Relaxed structures: C2/m As2Te3(001) on R-3m Ba2PCl(01-12)

4 cells of As2Te3(001) on 3 of Ba2PCl(01-12), with [010] along [01-1-1]; the film is strained by −1.7% and −4.9% in the plane and +2.4% along its normal. The learned potential PET-MAD placed the film on the substrate, for up to three pairs of terminations. DFT then relaxed up to 6 Å on each side of the interface, with the rest of the substrate held and the rest of the film rigid, and the same atoms of each slab alone.

The interface (48 As, 36 Ba, 18 Cl, 18 P and 72 Te atoms), relaxed in r2SCAN+rVV10:
192
Lattice="0 7.9108 0 -13.9337 0 0 0 0 67.2" pbc="T T F"
Ba -13.931 2.536 6.989
Ba -9.287 2.536 6.989
Ba -4.642 2.536 6.989
P -11.612 1.326 8.424
P -6.967 1.326 8.424
P -2.322 1.326 8.424
Cl -9.291 5.076 8.684
Cl -4.647 5.076 8.684
Cl -0.002 5.076 8.684
Ba -13.93 0.014 10.223
Ba -9.286 0.014 10.223
Ba -4.641 0.014 10.223
Ba -11.61 3.689 10.541
Ba -6.965 3.689 10.541
Ba -2.32 3.689 10.541
P -9.289 2.457 12.287
P -4.645 2.457 12.287
P 0 2.457 12.287
Cl -11.611 6.412 12.287
Cl -6.967 6.412 12.287
Cl -2.322 6.412 12.287
Ba -11.611 1.327 14.119
Ba -6.967 1.327 14.119
Ba -2.322 1.327 14.119
Ba -9.289 4.951 14.238
Ba -4.645 4.951 14.238
Ba 0 4.951 14.238
P -11.611 3.821 16.071
P -6.967 3.821 16.071
P -2.322 3.821 16.071
Cl -9.289 7.776 16.071
Cl -4.645 7.776 16.071
Cl 0 7.776 16.071
Ba -9.289 2.69 17.904
Ba -4.645 2.69 17.904
Ba 0 2.69 17.904
Ba -11.611 6.314 18.023
Ba -6.967 6.314 18.023
Ba -2.322 6.314 18.023
Cl -11.611 1.228 19.855
Cl -6.967 1.228 19.855
Cl -2.322 1.228 19.855
P -9.289 5.184 19.855
P -4.645 5.184 19.855
P 0 5.184 19.855
Ba -11.611 4.053 21.688
Ba -6.967 4.053 21.688
Ba -2.322 4.053 21.688
Ba -9.289 7.678 21.807
Ba -4.645 7.678 21.807
Ba 0 7.678 21.807
P -2.318 6.541 23.549
Cl -13.865 2.463 23.638
Cl -4.692 2.474 23.632
P -11.552 6.585 23.664
P -7.025 6.592 23.672
Cl -9.28 2.562 23.754
Ba -13.908 5.243 25.288
Ba -4.659 5.256 25.305
Ba -9.293 5.302 25.454
Ba -2.28 0.993 25.677
Ba -6.851 1.103 25.734
Ba -11.698 1.052 25.793
Cl -2.309 3.818 26.895
Cl -11.603 3.898 27.121
Cl -6.986 3.936 27.135
P -4.587 7.599 27.339
P -13.914 7.535 27.397
P -9.348 7.747 27.932
Ba -2.308 6.187 28.781
Ba -6.728 6.426 29.068
Ba -12.028 6.119 29.237
As -9.408 1.089 29.796
Te -6.98 1.327 31.191
As -2.62 3.819 31.22
As -9.419 5.193 31.18
As -2.714 0.078 31.369
Te -0.09 3.849 31.869
Te -0.162 7.823 31.933
Te -10.424 7.524 31.998
Te -6.964 5.362 32.263
Te -10.577 3.443 32.681
Te -3.573 5.849 32.751
Te -3.726 1.99 32.888
As -7.682 7.71 33.484
As -0.787 5.82 33.896
As -0.945 1.865 34.107
As -8.224 3.62 34.255
Te -5.445 7.747 35.032
Te -12.335 5.778 35.138
Te -12.396 1.766 35.172
Te -5.508 3.748 35.228
Te -1.906 3.843 35.726
Te -8.88 5.769 35.698
Te -1.912 7.755 35.688
Te -8.931 1.589 35.839
As -6.416 1.763 36.901
As -13.383 3.741 36.901
As -6.416 5.719 36.901
As -13.383 7.696 36.901
Te -3.794 1.825 38.38
Te -10.76 3.802 38.38
Te -3.794 5.78 38.38
Te -10.76 7.758 38.38
Te -0.332 1.788 38.886
Te -7.299 3.766 38.886
Te -0.332 5.744 38.886
Te -7.299 7.721 38.886
As -11.843 1.812 39.907
As -4.876 3.789 39.907
As -11.843 5.767 39.907
As -4.876 7.745 39.907
As -8.655 1.74 41.201
As -1.688 3.718 41.201
As -8.655 5.696 41.201
As -1.688 7.674 41.201
Te -6.234 1.77 42.237
Te -13.201 3.748 42.237
Te -6.234 5.725 42.237
Te -13.201 7.703 42.237
Te -2.761 1.732 42.738
Te -9.728 3.71 42.738
Te -2.761 5.688 42.738
Te -9.728 7.665 42.738
As -0.15 1.785 44.208
As -7.116 3.762 44.208
As -0.15 5.74 44.208
As -7.116 7.718 44.208
Te -11.61 1.798 45.378
Te -4.644 3.776 45.378
Te -11.61 5.753 45.378
Te -4.644 7.731 45.378
Te -8.117 1.761 45.972
Te -1.15 3.739 45.972
Te -8.117 5.717 45.972
Te -1.15 7.694 45.972
As -5.646 1.763 47.128
As -12.613 3.741 47.128
As -5.646 5.719 47.128
As -12.613 7.696 47.128
Te -3.024 1.825 48.608
Te -9.99 3.802 48.608
Te -3.024 5.78 48.608
Te -9.99 7.758 48.608
Te -13.496 1.788 49.114
Te -6.529 3.766 49.114
Te -13.496 5.744 49.114
Te -6.529 7.721 49.114
As -11.073 1.812 50.135
As -4.106 3.789 50.135
As -11.073 5.767 50.135
As -4.106 7.745 50.135
As -7.885 1.74 51.429
As -0.918 3.718 51.429
As -7.885 5.696 51.429
As -0.918 7.674 51.429
Te -5.464 1.77 52.465
Te -12.431 3.748 52.465
Te -5.464 5.725 52.465
Te -12.431 7.703 52.465
Te -1.991 1.732 52.966
Te -8.958 3.71 52.966
Te -1.991 5.688 52.966
Te -8.958 7.665 52.966
As -13.313 1.785 54.436
As -6.346 3.762 54.436
As -13.313 5.74 54.436
As -6.346 7.718 54.436
Te -10.818 1.772 55.584
Te -3.851 3.75 55.584
Te -10.818 5.728 55.584
Te -3.851 7.705 55.584
Te -7.297 1.781 56.235
Te -0.33 3.758 56.235
Te -7.297 5.736 56.235
Te -0.33 7.714 56.235
As -4.822 1.773 57.383
As -11.788 3.751 57.383
As -4.822 5.728 57.383
As -11.788 7.706 57.383
Te -2.08 1.771 58.703
Te -9.047 3.749 58.703
Te -2.08 5.726 58.703
Te -9.047 7.704 58.703
Te -12.526 1.771 59.408
Te -5.559 3.749 59.408
Te -12.526 5.726 59.408
Te -5.559 7.704 59.408
As -10.05 1.775 60.209
As -3.083 3.752 60.209
As -10.05 5.73 60.209
As -3.083 7.708 60.209

The strained slab of C2/m As2Te3(001) alone (48 As and 72 Te atoms), relaxed in r2SCAN+rVV10:
120
Lattice="0 7.9108 0 -13.9337 0 0 0 0 43.2" pbc="T T F"
As -9.484 1.771 7.094
As -2.516 3.749 7.096
As -9.483 5.726 7.095
As -2.516 7.704 7.096
Te -7.007 1.772 7.884
Te -0.04 3.751 7.886
Te -7.007 5.728 7.884
Te -0.041 7.706 7.886
Te -3.51 1.771 8.623
Te -10.478 3.749 8.621
Te -3.509 5.727 8.624
Te -10.477 7.705 8.622
As -0.805 1.766 9.887
As -7.772 3.744 9.884
As -0.804 5.722 9.887
As -7.772 7.699 9.885
Te -12.313 1.767 11.1
Te -5.348 3.744 11.1
Te -12.313 5.722 11.1
Te -5.348 7.7 11.1
Te -8.799 1.771 11.625
Te -1.834 3.749 11.627
Te -8.799 5.726 11.625
Te -1.834 7.704 11.627
As -6.346 1.754 12.834
As -13.313 3.732 12.834
As -6.346 5.71 12.834
As -13.313 7.688 12.834
Te -3.723 1.816 14.314
Te -10.69 3.794 14.314
Te -3.723 5.771 14.314
Te -10.69 7.749 14.314
Te -0.262 1.78 14.82
Te -7.229 3.757 14.82
Te -0.262 5.735 14.82
Te -7.229 7.713 14.82
As -11.773 1.803 15.841
As -4.806 3.781 15.841
As -11.773 5.758 15.841
As -4.806 7.736 15.841
As -8.585 1.732 17.135
As -1.618 3.709 17.135
As -8.585 5.687 17.135
As -1.618 7.665 17.135
Te -6.164 1.761 18.171
Te -13.131 3.739 18.171
Te -6.164 5.717 18.171
Te -13.131 7.694 18.171
Te -2.691 1.724 18.672
Te -9.657 3.701 18.672
Te -2.691 5.679 18.672
Te -9.657 7.657 18.672
As -0.079 1.776 20.142
As -7.046 3.754 20.142
As -0.079 5.731 20.142
As -7.046 7.709 20.142
Te -11.54 1.789 21.311
Te -4.573 3.767 21.311
Te -11.54 5.745 21.311
Te -4.573 7.723 21.311
Te -8.046 1.753 21.906
Te -1.08 3.73 21.906
Te -8.046 5.708 21.906
Te -1.08 7.686 21.906
As -5.576 1.754 23.062
As -12.543 3.732 23.062
As -5.576 5.71 23.062
As -12.543 7.688 23.062
Te -2.953 1.816 24.542
Te -9.92 3.794 24.542
Te -2.953 5.771 24.542
Te -9.92 7.749 24.542
Te -13.426 1.78 25.048
Te -6.459 3.757 25.048
Te -13.426 5.735 25.048
Te -6.459 7.713 25.048
As -11.003 1.803 26.069
As -4.036 3.781 26.069
As -11.003 5.758 26.069
As -4.036 7.736 26.069
As -7.815 1.732 27.362
As -0.848 3.709 27.362
As -7.815 5.687 27.362
As -0.848 7.665 27.362
Te -5.394 1.761 28.398
Te -12.361 3.739 28.398
Te -5.394 5.717 28.398
Te -12.361 7.694 28.398
Te -1.921 1.724 28.9
Te -8.887 3.701 28.9
Te -1.921 5.679 28.9
Te -8.887 7.657 28.9
As -13.243 1.776 30.37
As -6.276 3.754 30.37
As -13.243 5.731 30.37
As -6.276 7.709 30.37
Te -10.748 1.763 31.517
Te -3.781 3.741 31.517
Te -10.748 5.719 31.517
Te -3.781 7.697 31.517
Te -7.226 1.772 32.168
Te -0.26 3.75 32.168
Te -7.226 5.727 32.168
Te -0.26 7.705 32.168
As -4.751 1.764 33.316
As -11.718 3.742 33.316
As -4.751 5.72 33.316
As -11.718 7.697 33.316
Te -2.01 1.762 34.636
Te -8.977 3.74 34.636
Te -2.01 5.718 34.636
Te -8.977 7.695 34.636
Te -12.456 1.762 35.342
Te -5.489 3.74 35.342
Te -12.456 5.718 35.342
Te -5.489 7.695 35.342
As -9.98 1.766 36.142
As -3.013 3.744 36.142
As -9.98 5.721 36.142
As -3.013 7.699 36.142
